Relaxed surfaces of Hf2SnSi (Pmma)

Miller indices refer to the conventional cell with roughly a = 3.9 Å, b = 3.8 Å, c = 10.9 Å. A slab's termination, or an adsorbate's site, needn't be the most stable one. Unless it was free, the lattice is the bulk crystal's, which may come from another functional.

A (001) slab (4 Hf, 2 Si and 2 Sn atoms), relaxed in r2SCAN:
8
Lattice="3.7932 0 0 0 3.9602 0 0 0 23.4622" pbc="T T F"
Sn 0 0.99 7.35
Hf 1.897 2.97 8.31
Hf 0 0.99 10.347
Si 1.897 2.97 10.972
Si 1.897 0.99 12.491
Hf 0 2.97 13.115
Hf 1.897 0.99 15.152
Sn 0 2.97 16.112
